Relaxed structures from a DFT study of interstitial B in InAl7N8 (Cm)

They can include metastable forms and reference structures, such as a clean host or a free molecule. Learned potentials proposed many of the starting structures, and made any amorphous part.

A periodic cell (Al56BIn8N64, charge -1, atomic moments summing to 0.9 μB), relaxed in r2SCAN:
129
Lattice="-10.1702 -6.3149 -0.003 10.1702 -6.3149 0.003 0.0301 -6.3149 10.9582" pbc="T T T"
N -2.959 -9.472 0.007
Al -0.027 -9.488 0.026
N 1.927 -9.471 0.025
In 5.095 -9.462 0.004
N -8.033 -6.3 -0.002
Al -5.089 -6.302 0.039
N -3.139 -6.306 0.036
N 2.115 -6.303 0.016
Al 5.069 -6.313 0.032
N 7.012 -6.314 0.029
N -2.974 -3.144 0.013
N 1.95 -3.123 0.005
In -0.003 -6.306 0.087
Al -7.604 -7.874 0.948
Al 2.588 -4.706 0.919
N -0.655 -4.526 0.926
Al -2.543 -11.053 0.964
N -0.658 -10.954 1.004
Al 2.56 -11.044 0.955
N -0.668 -8.051 1.014
Al -2.537 -7.896 0.966
Al 2.543 -7.886 0.96
Al 7.633 -7.885 0.965
N -5.734 -7.768 1.009
N 4.418 -7.772 1.011
N -5.741 -4.841 1.011
N 4.453 -4.838 0.99
Al -2.521 -4.717 0.977
N -0.648 -1.661 1.002
Al 0.094 -4.45 2.616
Al 0.006 -14.16 2.743
Al 0.014 -11.123 2.735
Al 0.002 -8.115 2.747
N -3.203 -7.897 2.747
N 2.005 -4.592 2.696
N -3.208 -11.081 2.762
Al 5.068 -11.055 2.761
N 1.924 -11.045 2.757
N -8.249 -7.876 2.752
Al -5.089 -7.871 2.753
N 1.906 -7.948 2.758
Al 5.044 -7.858 2.763
N 6.964 -7.864 2.766
Al 5.048 -4.751 2.756
N -3.213 -4.74 2.765
N -0.72 -9.674 3.499
N -5.787 -6.309 3.526
N 4.305 -6.301 3.516
B -0.408 -6.053 3.518
N -0.725 -3.024 3.489
Al -2.585 -9.485 3.649
Al 7.57 -9.467 3.645
Al 2.358 -6.266 3.628
Al -2.501 -12.627 3.654
N -0.577 -12.644 3.675
Al 2.503 -12.619 3.658
N -5.637 -9.452 3.676
Al 2.588 -9.477 3.669
N 4.502 -9.465 3.677
Al -7.541 -9.423 3.654
Al -2.542 -6.351 3.688
N -0.813 -7.216 4.186
In 0.001 -3.235 5.428
N -2.96 -12.629 5.488
Al -0.012 -12.642 5.521
N 1.945 -12.63 5.508
In 5.069 -12.624 5.5
N -8.048 -9.475 5.476
Al -5.076 -9.465 5.521
N -3.129 -9.467 5.512
N 2.102 -9.468 5.492
Al 5.078 -9.469 5.52
N 7.03 -9.47 5.509
In -0.032 -9.435 5.46
N -3.011 -6.299 5.529
N 1.946 -6.323 5.544
In 5.087 -6.311 5.452
Al 0.006 -6.392 5.687
Al -2.508 -14.209 6.431
Al 2.545 -14.218 6.438
Al -2.51 -11.052 6.438
Al 7.63 -11.053 6.45
Al -7.602 -11.046 6.432
Al 2.538 -11.039 6.44
Al 2.568 -7.902 6.442
N -0.627 -14.132 6.485
N -0.634 -11.174 6.504
N -5.72 -10.935 6.494
N 4.418 -10.921 6.505
N -5.746 -8.014 6.501
N 4.449 -8.001 6.497
Al -2.51 -7.881 6.451
N -0.669 -4.867 6.543
N -0.654 -7.848 6.666
N -3.147 -14.22 8.245
Al 0.005 -14.192 8.239
N 1.921 -14.19 8.249
Al 5.084 -14.224 8.243
N -8.244 -11.065 8.245
Al -5.063 -11.028 8.234
Al 5.086 -11.03 8.241
Al 5.109 -7.903 8.233
Al 0.005 -11.073 8.25
N 1.923 -11.061 8.253
Al 10.177 -11.065 8.261
N -3.149 -11.03 8.251
N 6.997 -11.029 8.261
N -3.181 -7.908 8.26
Al 0.031 -7.892 8.32
N 1.945 -7.868 8.262
N -0.671 -12.637 9.041
N -5.78 -9.475 9.005
N 4.407 -9.461 9.001
N -0.691 -6.308 9.024
Al -2.475 -15.787 9.136
N -0.556 -15.788 9.147
Al 2.505 -15.785 9.135
Al -7.54 -12.621 9.13
N -5.622 -12.623 9.143
Al -2.558 -12.625 9.144
Al 2.594 -12.627 9.141
N 4.517 -12.626 9.145
Al 7.588 -12.63 9.141
Al -2.475 -9.462 9.142
Al 2.525 -9.463 9.127
N -0.556 -9.478 9.157
In -5.03 -15.77 10.95
In -10.109 -12.614 10.946
Al 0.029 -9.42 10.95

A periodic cell (Al56BIn8N64, charge -2, atomic moments summing to 0.5 μB), relaxed in r2SCAN:
129
Lattice="-10.1702 -6.3149 -0.003 10.1702 -6.3149 0.003 0.0301 -6.3149 10.9582" pbc="T T T"
In -5.071 -9.476 0.004
Al -0.043 -9.467 0.02
N 1.914 -9.472 0.022
In 5.089 -9.462 0.003
In -10.142 -6.307 0.003
N -8.038 -6.318 0.006
Al -5.111 -6.31 0.032
N -3.163 -6.312 0.009
N 2.109 -6.317 0.007
Al 5.055 -6.324 0.039
N 7.004 -6.303 0.006
Al -0.013 -3.161 0.032
N 1.936 -3.16 0.033
Al -2.556 -11.041 0.935
Al -2.554 -7.89 0.945
Al 7.655 -7.871 0.873
Al -2.54 -4.733 0.929
Al 2.548 -11.049 0.956
N -0.675 -10.933 0.996
N -0.674 -8.002 1.001
Al -7.614 -7.894 0.961
Al 2.541 -7.894 0.959
N -5.738 -7.778 1.018
N 4.408 -7.78 1.021
N 4.422 -4.853 1.017
N -5.75 -4.848 1.005
Al 2.548 -4.742 0.961
N -0.657 -4.627 1.002
N -0.637 -1.689 0.987
N 7 -7.804 2.573
N -3.194 -11.043 2.738
Al -0.038 -11.034 2.741
N 1.873 -11.043 2.748
Al -0.03 -7.9 2.744
Al 10.168 -7.892 2.745
N -3.187 -4.738 2.702
Al 5.07 -11.057 2.768
N -8.259 -7.901 2.757
Al -5.104 -7.863 2.774
N -3.187 -7.855 2.754
N 1.877 -7.907 2.754
Al 5.103 -7.893 2.777
Al 5.066 -4.756 2.768
Al -0.009 -4.711 2.753
N 1.907 -4.727 2.762
N -0.734 -9.466 3.5
Al 7.577 -9.385 3.526
N -5.796 -6.306 3.542
N 4.386 -6.323 3.533
N -0.692 -3.13 3.466
N -0.596 -12.623 3.642
Al -2.624 -9.459 3.646
Al 2.556 -9.478 3.634
N 4.426 -9.487 3.608
Al -2.531 -12.642 3.65
Al 2.487 -12.621 3.661
Al -7.621 -9.472 3.677
N -5.685 -9.469 3.665
Al -2.5 -6.27 3.675
N -0.573 -6.308 3.66
Al 2.503 -6.328 3.653
N 6.69 -8.493 4.976
In 0.008 -9.485 5.444
Al -0.04 -12.614 5.493
N 1.893 -12.632 5.487
In 5.171 -12.502 5.504
N -2.919 -12.413 5.487
N -8.146 -9.48 5.487
Al -5.118 -9.459 5.515
N 2.099 -9.481 5.472
Al 4.996 -9.505 5.5
In 9.963 -9.543 5.511
N -3.165 -9.448 5.499
N -2.9 -6.441 5.497
Al 0.023 -6.379 5.51
In 5.154 -6.38 5.49
N 1.95 -6.345 5.49
B 7.026 -9.788 5.575
Al 2.528 -14.215 6.406
Al -2.518 -14.071 6.386
Al -7.642 -11.052 6.416
Al 2.469 -11.073 6.45
Al -2.514 -7.946 6.443
Al 2.536 -7.908 6.44
N -0.643 -14.054 6.48
Al 7.766 -11.246 6.542
N -0.632 -11.14 6.509
Al -2.515 -10.958 6.452
N -5.755 -10.946 6.472
N -5.749 -7.966 6.459
N 4.368 -8.016 6.528
N -0.633 -7.832 6.509
N 4.277 -10.961 6.566
N -0.513 -4.997 6.569
N -3.181 -14.2 8.216
Al -0.004 -14.192 8.212
N 1.911 -14.191 8.239
Al 5.072 -14.217 8.211
Al -5.099 -11.032 8.212
N -3.175 -11.017 8.247
Al 5.084 -11.041 8.223
N -3.17 -7.928 8.245
Al 0.006 -7.894 8.248
Al 5.079 -7.926 8.222
N -8.217 -11.079 8.266
Al -0.014 -11.071 8.251
N 1.877 -11.073 8.28
N 7 -11.109 8.313
N 1.909 -7.885 8.262
Al 0.053 -4.79 8.277
N -0.716 -12.639 8.997
N -5.78 -9.466 8.995
N 4.394 -9.48 9.022
N -0.693 -6.344 9.029
Al -2.49 -15.8 9.061
N -0.556 -15.797 9.123
Al 2.507 -15.783 9.129
Al -7.546 -12.641 9.132
N -5.637 -12.633 9.142
Al -2.605 -12.629 9.117
Al 2.602 -12.633 9.13
Al -2.49 -9.477 9.131
Al 2.507 -9.483 9.135
Al 7.585 -12.659 9.159
N 4.512 -12.64 9.154
N -0.571 -9.48 9.154
N -2.933 -15.774 10.928
In 0.031 -12.632 10.942
N -2.938 -9.473 10.94

A periodic cell (Al28BIn4N32, charge -2, atomic moments summing to 0.5 μB), relaxed in r2SCAN:
65
Lattice="-5.0701 6.3149 5.4776 5.0701 6.3149 -5.4776 -5.1002 6.3149 -5.4806" pbc="T T T"
In -0.045 12.613 -10.693
Al 0.041 10.844 -8.289
N -0.783 9.4 -7.434
Al -2.67 9.489 -7.293
Al -2.682 12.612 -7.301
Al -2.67 15.735 -7.294
Al 2.57 9.367 -7.24
B -0.681 12.61 -7.13
In -0.073 9.575 -5.482
N -3.001 6.297 -5.405
Al -0.064 6.298 -5.42
N 1.879 6.298 -5.391
Al -5.146 9.503 -5.423
N -3.2 9.497 -5.446
N 2.035 9.47 -5.428
N -3.118 12.614 -5.412
Al -5.145 15.722 -5.423
N -3.199 15.728 -5.446
Al -0.068 12.61 -5.205
N -0.68 7.803 -4.51
Al -2.54 7.932 -4.528
Al 2.456 7.896 -4.463
N -5.852 8.096 -4.482
Al -2.616 11.064 -4.46
Al -2.614 14.162 -4.459
N -5.851 17.128 -4.481
N -5.782 10.949 -4.425
N -5.779 14.276 -4.425
N -0.753 11.128 -4.263
N -3.078 4.451 -2.762
Al -5.027 8.067 -2.815
N -3.077 8.151 -2.764
Al -0.162 4.717 -2.726
N 1.734 4.701 -2.7
Al -0.162 7.877 -2.726
N 1.733 7.893 -2.7
Al -5.139 11.066 -2.68
Al -5.14 14.158 -2.679
N -4.651 6.299 -2.64
N -3.237 11.076 -2.638
Al -0.039 11.056 -2.576
N -3.237 14.148 -2.637
N -0.895 6.297 -2.004
N -5.852 9.509 -1.956
Al -2.889 6.298 -1.92
Al -2.501 9.544 -1.758
Al -7.637 12.614 -1.764
N -5.728 12.611 -1.773
N -0.711 12.612 -1.782
N -0.604 3.134 -1.74
N -0.604 9.461 -1.74
Al -2.604 12.612 -1.738
In -0.127 6.297 -0.062
In -5.14 9.335 -0.001
N -3.163 6.296 0.112
N -3.033 9.438 0.054
Al -2.563 4.72 0.999
Al -2.56 7.871 0.999
Al -7.608 10.978 0.95
Al -2.612 11.015 1.015
N -5.749 11.107 0.967
N -5.82 7.781 1.213
N -3.203 4.74 2.822
N -3.204 7.856 2.82
Al -5.109 7.852 2.901

A periodic cell (Al56BIn8N64, charge -2, atomic moments summing to 0.5 μB), relaxed in r2SCAN:
129
Lattice="-10.1702 -6.3149 -0.003 10.1702 -6.3149 0.003 0.0301 -6.3149 10.9582" pbc="T T T"
In -0.006 -12.63 0.014
Al -0.039 -9.504 0.007
Al -5.126 -6.315 0.041
N -3.18 -6.315 0.036
N 2.134 -6.315 0.029
Al 5.064 -6.315 0.027
N 7.008 -6.315 0.028
N -2.993 -3.146 -0.002
Al -0.038 -3.125 0.008
In 0.016 -6.315 0.162
Al 2.579 -7.937 0.932
Al 2.58 -4.692 0.933
Al 2.518 -11.057 0.959
Al -2.567 -11.05 0.966
N -0.679 -10.953 1.021
N -0.708 -8.097 0.954
Al -7.652 -7.887 0.956
Al -2.554 -7.908 0.967
Al 7.603 -7.894 0.969
N -5.784 -7.777 1.009
N 4.45 -7.791 0.981
N -5.784 -4.853 1.009
N 4.45 -4.84 0.981
Al -2.554 -4.721 0.968
N -0.707 -4.533 0.954
N -0.679 -1.677 1.022
Al 0.1 -8.077 2.635
Al 0.102 -4.552 2.635
N 2.054 -8.162 2.689
N -3.273 -7.919 2.729
N -3.272 -4.712 2.729
N 2.055 -4.467 2.689
Al -0.026 -14.189 2.765
N -3.223 -11.074 2.769
Al -0.025 -11.071 2.764
N 1.885 -11.086 2.769
Al 5.037 -11.065 2.754
N -8.286 -7.858 2.766
Al -5.133 -7.88 2.751
Al 5.007 -7.881 2.758
N 6.948 -7.871 2.773
N 0.504 -6.314 2.791
Al 5.007 -4.75 2.759
N -0.731 -9.53 3.503
N -5.821 -6.315 3.526
Al 2.258 -6.315 3.527
N 4.277 -6.315 3.482
N -0.731 -3.1 3.504
Al -2.622 -9.46 3.638
Al 7.548 -9.485 3.642
Al -2.595 -6.315 3.612
Al -2.534 -12.63 3.659
N -0.61 -12.63 3.684
Al 2.468 -12.629 3.666
Al 2.623 -9.56 3.681
N 4.522 -9.501 3.701
Al -7.547 -9.384 3.679
N -5.648 -9.444 3.698
B -0.606 -6.315 3.776
In 5.035 -6.315 5.422
N -2.994 -12.63 5.492
Al -0.031 -12.629 5.531
N 1.925 -12.63 5.521
In 5.053 -12.63 5.494
N -8.065 -9.46 5.499
Al -5.089 -9.463 5.526
N -3.144 -9.466 5.511
N 2.105 -9.485 5.502
Al 5.081 -9.482 5.529
N 7.026 -9.477 5.514
In -0.018 -9.404 5.458
N -3.033 -6.314 5.505
N 1.976 -6.315 5.539
In -0.017 -3.222 5.458
Al 0.003 -6.314 5.687
Al -2.531 -14.207 6.435
Al -7.605 -11.053 6.419
Al -2.531 -11.052 6.434
Al 7.628 -11.068 6.443
Al -2.542 -7.875 6.44
Al 2.565 -7.892 6.421
Al 2.529 -14.213 6.454
N -0.648 -14.11 6.5
N -0.648 -11.147 6.5
Al 2.529 -11.045 6.454
N -5.722 -10.935 6.492
N 4.408 -10.931 6.51
N -5.762 -8.013 6.507
N 4.448 -8.01 6.495
N -0.685 -7.809 6.609
N -0.685 -4.817 6.609
Al 5.072 -14.225 8.243
N -8.252 -11.072 8.239
Al -5.077 -11.04 8.229
Al 5.072 -11.034 8.243
N 1.919 -7.872 8.242
Al 5.093 -7.904 8.232
Al 0.003 -17.373 8.286
N -3.162 -14.222 8.251
Al -0.012 -14.183 8.26
N 1.907 -14.191 8.26
Al -0.012 -11.076 8.26
N 1.907 -11.068 8.26
N -3.162 -11.037 8.251
N 6.979 -11.036 8.257
N -3.192 -7.908 8.254
Al 0.003 -7.886 8.286
N -5.788 -9.482 8.992
N 4.381 -9.463 8.995
N -0.703 -6.314 9.031
Al -2.491 -15.794 9.135
N -0.575 -15.789 9.15
Al 2.496 -15.798 9.121
Al -7.571 -12.629 9.127
N -5.65 -12.629 9.142
N -0.677 -12.629 9.07
N 4.508 -12.63 9.142
Al 7.576 -12.629 9.14
Al -2.491 -9.465 9.135
Al 2.496 -9.461 9.122
Al -2.564 -12.63 9.158
Al 2.583 -12.629 9.156
N -0.575 -9.47 9.15
In -5.057 -15.766 10.946
N 1.944 -15.818 10.949
In -5.056 -9.494 10.946
N 1.944 -9.442 10.949
N -2.963 -15.798 10.956
N -8.04 -12.63 10.953

A periodic cell (Al28BIn4N32, charge -2, atomic moments summing to 0.5 μB), relaxed in r2SCAN:
65
Lattice="-5.0701 6.3149 5.4776 5.0701 6.3149 -5.4776 -5.1002 6.3149 -5.4806" pbc="T T T"
Al -0.015 11.037 -8.118
N -0.675 9.492 -7.283
Al -2.497 12.625 -7.266
N -0.588 12.661 -7.289
Al -2.902 15.862 -7.331
Al -2.562 9.485 -7.247
N -2.98 6.305 -5.448
Al -0.009 6.276 -5.4
N 1.943 6.31 -5.419
Al -5.092 9.478 -5.434
N -3.14 9.481 -5.414
N 2.126 9.491 -5.421
N -2.987 12.656 -5.446
N -3.142 15.774 -5.357
In 0.008 9.488 -5.276
Al -5.072 15.69 -5.236
Al -2.559 7.889 -4.488
Al 2.578 7.891 -4.507
N -5.723 7.974 -4.503
N -5.713 10.971 -4.51
Al -2.553 11.083 -4.472
N -0.67 11.287 -4.525
Al -2.514 14.203 -4.475
N -0.681 7.714 -4.428
N -5.757 17.219 -4.369
N -5.758 14.268 -4.19
Al 0.066 11.28 -2.815
Al 0.028 4.633 -2.73
N -3.186 4.726 -2.679
N 1.936 4.733 -2.676
Al 0.019 7.66 -2.698
N 1.92 7.805 -2.722
Al -5.139 7.94 -2.742
N -3.228 7.925 -2.715
Al -5.168 11.059 -2.733
N -3.278 11.081 -2.704
N -3.158 14.239 -2.651
Al -5.057 14.225 -2.545
N -0.713 6.081 -1.995
N -5.934 9.49 -2.013
N -0.718 12.742 -1.967
B -0.396 9.676 -1.913
N -0.574 3.131 -1.785
Al -2.49 3.174 -1.782
Al -2.555 6.356 -1.825
Al -2.454 9.489 -1.814
Al -2.594 12.613 -1.809
Al -7.544 12.697 -1.802
N -5.647 12.63 -1.72
N -0.769 8.459 -1.196
In -5.113 9.476 -0.104
Al -5.063 6.384 0.001
N -3.122 6.369 0.011
In -0.014 6.434 -0.031
N -3.012 9.509 0.039
In 0.007 12.526 -0.028
Al -2.467 4.799 0.925
N -5.701 7.819 1.018
Al -2.494 7.94 0.972
Al -7.594 11.049 0.994
Al -2.525 11.037 0.986
N -5.714 11.114 1.018
N -3.066 4.936 2.686
Al -5.057 7.931 2.764
N -3.157 7.935 2.806

A periodic cell (Al56BIn8N64, atomic moments summing to 0.5 μB), relaxed in r2SCAN:
129
Lattice="-10.1702 -6.3149 -0.003 10.1702 -6.3149 0.003 0.0301 -6.3149 10.9582" pbc="T T T"
In -5.053 -9.472 0.008
N 1.935 -9.462 0.025
N -2.942 -9.363 0.005
Al -0.006 -9.448 0.03
In 5.131 -9.448 0.013
N -8.111 -6.319 0.021
Al -5.121 -6.315 0.043
N -3.171 -6.341 0.026
N -2.937 -3.325 0.023
Al 0.031 -3.229 0.027
N 1.943 -3.172 0.015
In 10.078 -6.353 0.077
B 7.266 -6.597 0.332
Al 2.534 -11.056 0.955
Al -2.498 -10.897 0.999
N -0.619 -10.884 1.025
N -0.64 -7.993 1.031
Al -7.641 -7.895 0.96
Al -2.521 -7.858 0.972
Al 2.546 -7.902 0.964
N -5.761 -7.778 1.016
N 4.428 -7.751 1.003
N -5.752 -4.835 1.008
Al -2.521 -4.845 0.975
N -0.637 -4.675 1.033
Al 2.506 -4.714 0.984
Al 7.822 -8.267 1.143
N 4.349 -4.792 1.054
N -0.504 -1.825 1.076
Al 5.089 -7.88 2.749
N -3.197 -11.042 2.772
Al 0.005 -11.028 2.768
N 1.914 -11.034 2.774
N 6.999 -7.96 2.834
Al -10.12 -7.945 2.811
N -8.228 -7.921 2.794
Al -5.103 -7.877 2.756
N -3.18 -7.877 2.773
Al -0.003 -7.917 2.772
N 1.91 -7.912 2.77
Al -5.098 -4.757 2.752
N -3.172 -4.784 2.78
Al -0.01 -4.741 2.784
N 1.894 -4.724 2.793
Al 5.062 -4.746 2.763
N -0.715 -9.475 3.538
N -5.789 -6.313 3.527
N 4.385 -6.321 3.524
Al -2.487 -12.644 3.606
N -0.711 -3.184 3.556
N -0.563 -12.641 3.652
Al 2.499 -12.628 3.664
Al -7.566 -9.483 3.672
N -5.656 -9.472 3.678
Al -2.607 -9.466 3.674
Al 2.594 -9.473 3.658
N 4.508 -9.472 3.658
Al 7.571 -9.523 3.717
Al -2.495 -6.338 3.675
N -0.575 -6.333 3.69
Al 2.494 -6.321 3.664
In -5.061 -12.632 5.477
N -2.951 -12.626 5.457
Al -0.022 -12.63 5.511
N 1.932 -12.632 5.509
In 5.1 -12.628 5.486
In -10.141 -9.484 5.503
N -8.037 -9.483 5.498
Al -5.101 -9.477 5.522
N -3.15 -9.471 5.518
In 0.014 -9.467 5.491
N 2.123 -9.465 5.487
Al 5.062 -9.469 5.512
N 7.013 -9.474 5.519
N -2.957 -6.322 5.497
Al -0.007 -6.324 5.534
N 1.942 -6.319 5.516
Al -2.536 -14.198 6.422
Al 2.553 -14.213 6.433
Al -7.609 -11.059 6.449
Al -2.535 -11.059 6.43
Al 2.546 -11.047 6.428
Al 7.652 -11.036 6.404
Al -2.533 -7.902 6.441
Al 2.557 -7.894 6.447
N -0.658 -14.097 6.486
N -0.658 -11.166 6.489
N -5.732 -10.944 6.502
N 4.419 -10.931 6.478
N -5.741 -8.011 6.485
N 4.435 -8.005 6.499
N -0.655 -7.782 6.52
N -0.643 -4.861 6.512
N -3.171 -14.204 8.228
Al -0.014 -14.195 8.226
N 1.894 -14.207 8.233
Al 5.058 -14.23 8.231
Al -0.013 -11.064 8.227
N 1.895 -11.056 8.23
Al -5.084 -11.036 8.247
N -3.167 -11.031 8.241
Al 5.075 -11.021 8.214
N 6.994 -10.971 8.152
Al 5.085 -7.906 8.242
N -8.257 -11.073 8.255
Al 10.171 -11.068 8.263
N -3.191 -7.906 8.251
Al -0.004 -7.875 8.263
N 1.911 -7.875 8.256
N -0.697 -12.629 9.002
Al 7.552 -12.564 8.971
N -5.777 -9.473 9.017
N 4.397 -9.473 9.013
N -0.734 -6.31 9.036
Al -2.489 -15.759 9.125
N -0.566 -15.781 9.145
Al 2.503 -15.788 9.138
Al -2.591 -12.626 9.135
Al 2.548 -12.632 9.084
N 4.433 -12.631 9.06
Al 2.509 -9.476 9.132
Al -7.585 -12.632 9.158
N -5.658 -12.63 9.154
Al -2.479 -9.48 9.157
N -0.561 -9.477 9.154
N 6.623 -11.959 10.625
In 0.064 -12.653 10.942
Al 4.806 -12.545 10.923
N 2.184 -12.626 10.955

A periodic cell (Al28BIn4N32, atomic moments summing to 0.6 μB), relaxed in r2SCAN:
65
Lattice="-5.0701 6.3149 5.4776 5.0701 6.3149 -5.4776 -5.1002 6.3149 -5.4806" pbc="T T T"
In -0.044 12.571 -10.884
Al 0.06 11.071 -7.968
N -0.841 9.385 -7.643
Al -2.75 9.461 -7.401
Al -2.568 12.666 -7.286
N -0.644 12.691 -7.272
Al -2.626 15.79 -7.346
N -2.998 6.305 -5.453
N -3.198 9.489 -5.483
In 0.034 9.613 -5.544
N -3.037 12.667 -5.454
Al -5.008 15.797 -5.547
N -3.126 15.793 -5.459
Al -0.025 6.329 -5.422
N 1.918 6.27 -5.407
N 2.175 9.458 -5.416
Al -0.035 12.607 -5.425
Al -2.554 7.924 -4.571
N -0.656 7.868 -4.546
Al 2.527 7.867 -4.503
N -5.762 7.979 -4.463
N -5.765 10.982 -4.47
Al -2.6 11.065 -4.537
Al -2.55 14.198 -4.496
N -0.747 11.204 -4.397
N -5.752 14.448 -4.409
N -5.738 17.109 -4.342
B -6.322 15.766 -3.636
N -3.199 7.917 -2.763
Al -0.043 7.91 -2.773
N -3.137 4.739 -2.698
Al -0.078 4.787 -2.695
Al -5.11 7.924 -2.73
N 1.86 7.893 -2.711
Al -5.118 11.028 -2.729
N -3.224 11.046 -2.733
Al -0.05 11.083 -2.705
Al -5.032 14.108 -2.66
N -3.171 14.212 -2.667
N 1.798 4.83 -2.642
N -0.756 6.379 -1.961
N -5.835 9.478 -1.996
Al -2.553 9.479 -1.875
N -0.749 12.6 -1.874
Al -2.51 3.171 -1.776
N -0.605 3.165 -1.81
Al -2.625 6.367 -1.807
N -0.604 9.481 -1.818
Al -7.634 12.609 -1.808
N -5.691 12.597 -1.795
Al -2.617 12.583 -1.776
N -3.101 9.478 -0.126
Al -0.056 3.159 0.04
In -0.044 6.364 -0.009
In -5.179 9.472 -0.021
N -3.143 6.367 0.058
Al -2.546 4.76 0.967
N -5.758 7.773 1.039
Al -2.653 8.036 1.017
Al -2.631 10.906 1.033
Al -7.612 11.075 0.974
N -5.748 11.188 1.026
N -3.206 4.75 2.77
Al -5.156 7.846 2.8
N -3.285 7.792 2.826

A periodic cell (Al28BIn4N32, charge +3), relaxed in HSE06:
65
Lattice="-5.0701 6.3149 5.4776 5.0701 6.3149 -5.4776 -5.1002 6.3149 -5.4806" pbc="T T T"
Al 0.071 11.213 -8.094
N -0.755 9.472 -7.643
Al -2.608 15.786 -7.354
Al -2.783 9.472 -7.289
Al -2.559 12.656 -7.3
N -0.628 12.68 -7.264
N 1.916 6.304 -5.451
N -3.181 9.471 -5.451
In -0.024 9.472 -5.501
N 2.067 9.472 -5.492
N -3.032 12.659 -5.459
N -3.142 15.786 -5.476
Al -0.047 6.293 -5.426
Al -5.143 9.471 -5.424
Al -0.048 12.65 -5.426
N -0.697 7.79 -4.525
Al -2.582 7.882 -4.527
Al 2.511 7.893 -4.528
N -5.777 7.971 -4.47
N -5.777 10.971 -4.469
Al -2.583 11.061 -4.527
N -0.698 11.153 -4.525
Al -2.539 14.205 -4.517
N -5.781 14.508 -4.357
N -5.781 17.064 -4.357
B -5.907 15.786 -3.64
Al -0.028 7.875 -2.775
Al -0.028 11.068 -2.776
N -3.163 4.738 -2.695
Al -0.055 4.765 -2.699
N 1.866 4.764 -2.696
Al -5.109 7.935 -2.727
N -3.202 7.911 -2.721
N 1.875 7.881 -2.73
Al -5.109 11.008 -2.727
N -3.202 11.03 -2.72
N -3.164 14.205 -2.694
Al -5 14.044 -2.617
N -5.81 9.471 -1.97
N -0.719 6.356 -1.935
N -0.608 9.472 -1.881
N -0.72 12.586 -1.934
Al -2.486 3.157 -1.818
N -0.575 3.156 -1.795
Al -2.592 6.355 -1.818
Al -2.538 9.47 -1.836
Al -7.629 12.602 -1.824
N -5.697 12.577 -1.786
Al -2.593 12.587 -1.819
Al 0.103 9.472 -0.186
N -3.155 6.324 0.027
In -0.017 6.328 0.003
In -5.119 9.471 -0.016
N -2.999 9.471 0.012
N -8.101 12.599 0.017
In -0.015 12.614 0.003
Al -2.559 4.736 0.949
N -5.741 7.786 1.03
Al -2.688 7.887 0.961
Al -7.608 11.053 0.959
Al -2.688 11.055 0.96
N -5.74 11.157 1.03
N -3.195 4.747 2.747
Al -5.125 7.862 2.778
N -3.205 7.865 2.783

A periodic cell (Al28BIn4N32, charge +2, net moment 1 μB), relaxed in HSE06:
65
Lattice="-5.0701 6.3149 5.4776 5.0701 6.3149 -5.4776 -5.1002 6.3149 -5.4806" pbc="T T T"
Al 0.068 11.165 -8.117
N -0.746 9.471 -7.593
Al -2.735 9.472 -7.335
Al -2.553 12.653 -7.299
N -0.615 12.662 -7.275
Al -2.614 15.786 -7.348
N -3.174 9.471 -5.468
In -0.016 9.471 -5.507
N 2.079 9.472 -5.483
N -3.022 12.654 -5.462
N -3.136 15.786 -5.467
Al -0.036 6.299 -5.428
N 1.919 6.293 -5.444
Al -5.13 9.471 -5.438
Al -0.036 12.644 -5.428
N -0.689 7.793 -4.514
Al -2.576 7.887 -4.538
Al 2.516 7.887 -4.529
N -5.77 7.973 -4.476
N -5.77 10.969 -4.476
Al -2.575 11.055 -4.538
N -0.688 11.15 -4.513
Al -2.539 14.2 -4.517
N -5.778 14.477 -4.371
N -5.778 17.095 -4.371
B -6.147 15.786 -3.63
Al -0.026 7.88 -2.762
Al -0.026 11.063 -2.762
N -3.158 4.736 -2.694
Al -0.056 4.769 -2.699
N 1.847 4.788 -2.682
Al -5.108 7.927 -2.732
N -3.2 7.911 -2.732
N 1.881 7.882 -2.727
Al -5.108 11.015 -2.732
N -3.2 11.032 -2.732
N -3.158 14.206 -2.694
Al -5.002 14.092 -2.639
N -5.813 9.471 -1.978
N -0.724 6.357 -1.932
N -0.598 9.471 -1.852
N -0.724 12.585 -1.932
Al -2.488 3.156 -1.814
N -0.584 3.156 -1.802
Al -2.598 6.357 -1.814
Al -2.534 9.472 -1.85
Al -7.623 12.604 -1.822
N -5.686 12.596 -1.798
Al -2.599 12.586 -1.813
Al 0.097 9.471 -0.124
N -3.151 6.335 0.033
In -0.015 6.346 0.009
In -5.128 9.471 -0.017
N -3.023 9.471 -0.037
N -8.092 12.604 0.016
In -0.015 12.597 0.009
Al -2.554 4.741 0.949
N -5.743 7.78 1.027
Al -2.652 7.928 0.978
Al -2.652 11.015 0.979
Al -7.609 11.057 0.961
N -5.743 11.163 1.027
N -3.189 4.745 2.751
N -3.223 7.84 2.796
Al -5.126 7.858 2.779
